Relaxed surfaces of Mg6B14PO29Cl (F23)

Miller indices refer to the conventional cell with roughly a = 12.2 Å. A slab's termination, or an adsorbate's site, needn't be the most stable one. Unless it was free, the lattice is the bulk crystal's, which may come from another functional.

A (110) slab (42 B, 3 Cl, 18 Mg, 87 O and 3 P atoms), relaxed in r2SCAN with the first 81 atoms held:
153
Lattice="8.6589 0 0 0 12.2455 0 0 0 29.4986" pbc="T T F"
O 3.694 3.918 11.435
O 4.953 9.994 11.489
O 0 8.307 11.66
O 2.514 1.197 11.789
B 4.329 5.15 11.795
O 6.078 7.29 11.789
O 5.698 4.956 12.169
O 2.961 11.048 12.235
B 4.329 10.99 12.196
O 7.913 5.807 12.311
Mg 1.936 9.184 12.356
Mg 6.723 9.184 12.356
O 0.734 11.977 12.365
B 2.144 0 12.605
B 6.514 0 12.605
B 2.185 6.123 12.564
B 6.474 6.123 12.564
Mg 2.394 3.061 12.814
Mg 6.265 3.061 12.814
O 3.596 5.854 12.804
O 1.369 4.926 12.934
O 5.075 11.93 12.858
B 0 4.867 12.973
O 7.29 11.079 13
O 6.91 1.167 13.381
O 1.815 7.32 13.381
B 0 11.273 13.374
O 4.329 2.184 13.509
O 8.036 3.871 13.68
O 0.635 10.041 13.734
O 2.384 0.269 14.016
O 6.221 6.438 14.004
O 1.015 2.204 14.114
O 7.589 8.374 14.126
O 0 0 14.749
Mg 4.329 0.324 14.749
B 1.375 0.972 14.749
B 7.284 0.972 14.749
B 0 3.033 14.749
P 4.329 3.061 14.749
O 3.089 3.939 14.749
O 5.57 3.939 14.749
Mg 4.329 5.799 14.749
B 1.776 7.379 14.749
B 6.883 7.379 14.749
B 0 9.213 14.749
Cl 4.329 9.184 14.749
O 7.644 2.204 15.384
O 1.07 8.374 15.373
O 6.275 0.269 15.483
O 2.438 6.438 15.495
O 0.623 3.871 15.819
O 8.024 10.041 15.764
O 4.329 2.184 15.99
O 1.749 1.167 16.118
O 6.844 7.32 16.118
B 0 11.273 16.125
B 0 4.867 16.525
O 1.369 11.079 16.498
O 7.29 4.926 16.564
O 3.584 11.93 16.64
Mg 2.394 3.061 16.685
Mg 6.265 3.061 16.685
O 5.063 5.854 16.695
B 2.144 0 16.894
B 6.514 0 16.894
B 2.185 6.123 16.934
B 6.474 6.123 16.934
Mg 1.936 9.184 17.143
Mg 6.723 9.184 17.143
O 7.925 11.977 17.133
O 0.745 5.807 17.188
O 2.961 4.956 17.33
B 4.329 10.99 17.303
O 5.698 11.048 17.264
O 6.145 1.197 17.71
B 4.329 5.15 17.703
O 2.581 7.29 17.71
O 0 8.307 17.838
O 3.706 9.994 18.009
O 4.965 3.918 18.064
O 0.236 3.429 7.552
B 8.648 4.739 7.704
O 7.254 5.012 7.75
O 5.034 5.686 7.947
O 0.852 5.767 7.953
O 2.901 4.656 8.406
B 6.321 5.775 8.444
B 2.143 5.854 8.432
Mg 7.008 3.083 8.564
B 4.29 4.747 8.6
Mg 1.638 2.766 8.726
O 2.62 6.961 9.005
O 6.615 1.346 9.109
O 0.009 8.104 9.224
O 4.966 3.76 9.27
O 6.613 6.305 9.648
O 1.313 0.937 9.677
O 3.247 2.209 9.804
O 5.262 8.293 9.85
P 0.011 9.159 10.301
B 2.349 1.324 10.438
B 6.239 1.282 10.379
B 4.333 3.015 10.423
Cl 8.633 3.654 10.441
B 2.999 6.969 10.392
B 5.581 7.036 10.439
O 1.218 10.108 10.37
O 7.453 10.089 10.379
Mg 8.623 11.798 10.469
O 4.315 6.164 10.561
Mg 8.606 6.617 10.561
B 4.439 8.925 10.711
O 5.414 2.24 11.03
O 3.241 8.34 10.996
O 6.786 0.315 11.196
O 1.943 6.357 11.152
O 1.872 0.315 18.302
O 6.716 6.357 18.347
O 3.245 2.24 18.469
O 5.418 8.34 18.503
B 4.22 8.925 18.788
O 4.344 6.164 18.937
Mg 0.053 6.617 18.938
Mg 0.035 11.798 19.03
B 2.42 1.282 19.119
B 6.31 1.324 19.061
B 4.326 3.015 19.076
Cl 0.026 3.654 19.058
B 3.078 7.036 19.06
B 5.659 6.969 19.107
O 1.206 10.089 19.119
O 7.441 10.108 19.129
P 8.648 9.159 19.198
O 3.397 8.293 19.648
O 5.412 2.209 19.694
O 7.346 0.937 19.821
O 2.046 6.305 19.851
O 3.692 3.76 20.228
O 8.65 8.104 20.275
O 2.044 1.346 20.389
O 6.039 6.961 20.494
Mg 7.021 2.766 20.772
Mg 1.651 3.083 20.935
B 4.369 4.747 20.899
O 5.758 4.656 21.093
B 2.337 5.775 21.055
B 6.516 5.854 21.067
O 7.806 5.767 21.546
O 3.625 5.686 21.552
O 1.405 5.012 21.749
B 0.011 4.739 21.794
O 8.423 3.429 21.946

A (111) slab (28 B, 2 Cl, 12 Mg, 58 O and 2 P atoms), relaxed in r2SCAN with the first 46 atoms held:
102
Lattice="8.6589 0 0 -4.3295 7.4988 0 0 0 27.6253" pbc="T T F"
O 3.584 0.834 11.16
B 2.144 1.238 11.185
B 6.514 1.238 11.185
O 6.145 2.687 11.16
O 3.26 3.978 11.16
Cl 0 4.999 11.201
B 4.329 5.023 11.185
O 1.369 0.057 11.536
O 7.925 1.157 11.536
O 3.694 6.285 11.536
B 4.329 0.449 12.244
O 5.698 0.474 12.178
O 1.891 2.327 12.178
B 2.553 3.525 12.244
B 6.106 3.525 12.244
O 5.399 4.698 12.178
Mg 0 2.235 13.156
Mg -2.394 6.381 13.156
Mg 2.394 6.381 13.156
O 3.706 0.044 13.395
O 6.768 3.188 13.395
O 2.514 4.267 13.395
O 1.241 0.716 14.23
O 7.418 0.716 14.23
O 4.329 6.066 14.23
P 0 0 14.736
O 0.734 3.403 14.713
O -1.749 5.162 14.713
O 1.015 6.432 14.713
B -2.144 3.761 14.753
B 2.144 3.761 14.753
B 0 7.475 14.753
O 4.953 1.279 15.142
B 4.329 2.5 15.144
O 2.961 2.57 15.142
O 5.075 3.65 15.142
O -1.369 3.037 15.75
O 2.384 4.795 15.75
O -1.015 7.166 15.75
B 0 3.411 15.942
B -1.375 5.793 15.942
B 1.375 5.793 15.942
O 0 0 16.256
Mg 1.936 1.118 16.317
Mg 6.723 1.118 16.317
Mg 4.329 5.264 16.317
O 4.244 1.009 6.947
O 5.663 3.171 6.947
O 3.082 3.319 6.947
P 4.329 2.5 7.185
O 6.903 0.092 7.733
O 0.958 1.474 7.733
O 5.128 5.932 7.733
B 0.133 2.479 8.092
O 0.621 3.784 8.11
B 0 4.999 8.138
O -1.362 5.069 8.11
B -2.25 6.144 8.092
O 0.742 6.144 8.11
B 2.116 6.375 8.092
O -1.045 2.194 8.709
O 2.952 5.496 8.709
O -1.906 7.307 8.709
Mg 4.348 0.532 8.926
B 1.39 0.809 8.883
B 7.263 0.8 8.883
O 4.329 2.5 8.891
Mg 2.616 3.467 8.926
Mg 6.024 3.499 8.926
B 4.335 5.89 8.883
O 0 0 9.497
O 6.264 0.654 9.889
O 1.763 1.747 9.889
O 4.961 5.098 9.889
B 0 0 11.082
O 0 4.999 16.548
O 0.61 2.621 16.999
O -2.365 5.661 16.999
O 1.755 6.716 16.999
Cl 4.329 2.5 17.929
B 0 4.999 18.229
O 1.836 0.241 18.259
O 7.532 1.469 18.259
B -0.081 2.523 18.274
O 3.621 5.788 18.259
B 2.184 6.167 18.274
B -2.104 6.307 18.274
O -0.712 3.804 18.647
O 1.391 4.98 18.647
O -0.679 6.213 18.647
B 6.76 1.03 19.317
B 1.841 1.13 19.317
O 0.933 2.194 19.308
B 4.387 5.339 19.317
O -2.896 5.594 19.308
O 1.963 7.21 19.308
Mg 4.422 0.399 19.585
Mg 2.464 3.47 19.585
Mg 6.102 3.63 19.585
O 2.82 1.265 20.223
O 6.154 1.809 20.223
O 4.015 4.424 20.223

A (210) slab (56 B, 4 Cl, 24 Mg, 116 O and 4 P atoms), relaxed in r2SCAN with the first 92 atoms held:
204
Lattice="12.2455 0 0 6.1228 13.6909 0 0 0 27.9596" pbc="T T F"
O 5.807 7.554 11.351
O 8.374 13.438 11.399
Mg 3.061 2.883 11.531
B 7.379 4.915 11.558
O 8.307 10.76 11.634
O 11.079 6.703 11.724
O 16.117 12.873 11.681
O 8.327 0.924 11.848
O 11.048 2.155 11.886
O 12.514 4.027 11.902
O 13.412 6.222 11.964
B 17.112 12.006 12.049
B 11.273 12.386 12.176
O 3.918 1.164 12.329
O 6.438 5.412 12.421
O 10.061 9.191 12.418
Mg 9.184 7.135 12.466
B 3.09 0 12.611
O 6.123 0 12.611
B 9.155 0 12.611
B 12.246 6.833 12.585
B 6.123 6.858 12.636
O 11.977 11.197 12.553
O 5.854 2.494 12.669
O 3.939 4.5 12.803
Mg 3.061 6.556 12.756
O 12.561 8.278 12.8
O 10.041 12.527 12.892
B 5.15 1.305 13.046
B 10.99 1.685 13.172
O 7.29 7.469 13.257
O 6.392 9.664 13.319
O 17.171 11.536 13.335
O 14.45 12.767 13.373
O 9.994 0.818 13.54
O 4.956 6.988 13.497
O 2.184 2.93 13.588
B 13.501 8.776 13.664
Mg 9.184 10.808 13.69
O 2.251 0.253 13.823
O 11.93 6.137 13.871
O 7.32 11.818 13.9
B 13.218 13.256 13.915
P 3.061 4.107 13.98
Mg 5.799 4.107 13.98
Cl 9.184 4.107 13.98
Mg 12.569 4.107 13.98
B 7.095 8.649 14.044
B 6.123 10.927 13.993
B 12.246 10.978 13.967
O 11.93 2.077 14.089
O 14.497 7.962 14.137
O 13.443 10.087 14.06
Mg 15.307 11.098 14.269
B 7.379 13.129 14.296
O 14.43 5.284 14.372
O 9.994 7.397 14.419
O 4.956 1.226 14.462
O 8.327 9.138 14.587
O 11.048 10.369 14.624
O 12.514 12.241 14.64
O 7.29 0.745 14.703
B 10.99 6.53 14.787
B 5.15 6.91 14.914
O 16.164 9.378 15.067
Mg 3.061 1.659 15.204
O 3.939 3.715 15.157
O 6.438 13.627 15.16
B 6.123 1.356 15.323
O 5.854 5.721 15.291
O 6.123 8.215 15.349
B 9.155 8.215 15.349
B 15.336 8.215 15.349
B 12.246 1.382 15.375
O 5.854 10.708 15.407
Mg 9.184 1.079 15.494
O 6.438 2.802 15.538
O 16.184 12.714 15.541
O 3.918 7.051 15.63
B 5.15 9.519 15.784
B 10.99 9.9 15.911
O 1.167 1.993 15.995
O 12.514 4.188 16.057
O 11.048 6.06 16.073
O 8.327 7.291 16.111
O 11.079 1.512 16.236
O 9.994 9.032 16.278
O 14.43 11.145 16.326
B 7.379 3.3 16.402
Mg 3.061 5.332 16.428
O 5.807 0.661 16.609
O 14.497 8.468 16.561
B 12.102 4.248 7.736
O 13.242 4.757 7.72
O 10.887 3.861 7.898
O 12.489 7.008 7.904
O 13.256 9.167 8.317
B 13.239 6.036 8.636
O 14.831 10.819 8.611
B 12.416 8.118 8.67
B 13.545 10.505 8.702
O 14.543 6.468 8.944
Mg 15.153 8.475 8.931
O 4.297 5.118 9.236
O 12.466 11.202 9.205
O 1.662 0.103 9.267
B 10.79 3.546 9.305
O 4.696 8.428 9.53
O 10.126 6.257 9.622
O 11.825 2.903 9.793
B 5.392 4.612 9.946
B 3.173 5.65 9.879
O 12.428 5.652 9.904
O 11.822 8.043 9.898
O 9.678 3.937 10.007
O 6.586 5.217 10.074
O 10.077 10.161 10.077
Mg 9.066 12.151 10.143
B 12.379 12.26 10.082
Mg 15.697 11.61 10.155
B 9.418 5.312 10.263
B 11.318 6.671 10.297
O 13.479 12.952 10.45
B 1.62 0.606 10.479
B 4.742 7.51 10.506
O 6.444 1.476 10.567
O 5.108 3.403 10.602
O 2.283 4.64 10.583
O 11.156 12.487 10.712
O 8.278 8.424 10.825
O 3.659 6.688 10.875
O 5.335 11.269 10.994
O 1.223 1.864 11.094
B 13.267 5.081 11.122
B 7.143 0.504 11.2
B 12.282 2.737 11.177
P 9.18 9.583 11.171
B 6.2 2.714 11.267
Mg 6.409 9.51 11.252
Cl 14.623 9.702 11.285
O 7.454 3.508 11.45
O 8.654 5.572 11.369
Mg 11.803 9.521 11.374
Mg 9.127 2.75 11.734
O 13.467 6.323 16.65
Mg 5.694 12.383 16.636
Cl 8.772 12.516 16.583
B 6.06 5.5 16.723
B 12.28 5.466 16.717
B 7.115 7.744 16.684
Mg 12.544 12.358 16.681
O 8.391 2.469 16.847
B 13.214 3.157 16.822
O 7.32 4.59 16.835
P 15.298 12.334 16.776
Mg 9.12 5.666 17.018
O 11.509 10.605 16.964
O 14.36 13.467 17.106
O 3.83 1.812 17.2
B 13.576 7.628 17.19
O 5.055 9.444 17.21
O 4.891 4.921 17.357
O 6.413 6.751 17.396
O 2.188 3.588 17.45
O 7.336 8.919 17.505
B 4.833 0.883 17.551
B 11.303 1.542 17.673
B 9.415 2.7 17.752
O 9.966 3.947 17.826
B 6.292 9.712 17.783
Mg 15.362 9.824 17.85
O 16.246 11.833 17.857
O 12.134 2.812 17.974
O 12.014 0.292 18.077
O 11.915 5.262 18.146
Mg 9.921 9.864 18.114
B 3.173 2.719 18.157
O 12.918 8.05 18.24
O 10.047 1.662 18.333
B 11.294 4.02 18.411
O 6.461 10.902 18.449
O 4.848 0.081 18.613
B 4.92 4.456 18.727
O 8.796 6.186 18.845
Mg 9.222 13.23 18.922
O 4.018 3.451 18.993
O 2.403 1.67 19.12
O 8.833 11.13 19.15
B 7.557 11.462 19.065
O 10.096 8.295 19.172
B 0.35 0.129 19.288
Mg 11.747 7.065 19.308
Mg 6.857 6.464 19.431
O 5.743 4.975 19.607
O 7.294 12.762 19.582
P 9.317 7.173 19.949
Cl 15.753 8.872 19.89
B 1.432 1.981 19.972
O 11.193 3.901 19.958
O 12.63 1.142 20.231
B 12.315 3.602 20.423
O 13.527 3.253 20.644
O 8.031 7.596 20.629
O 10.463 6.53 20.726
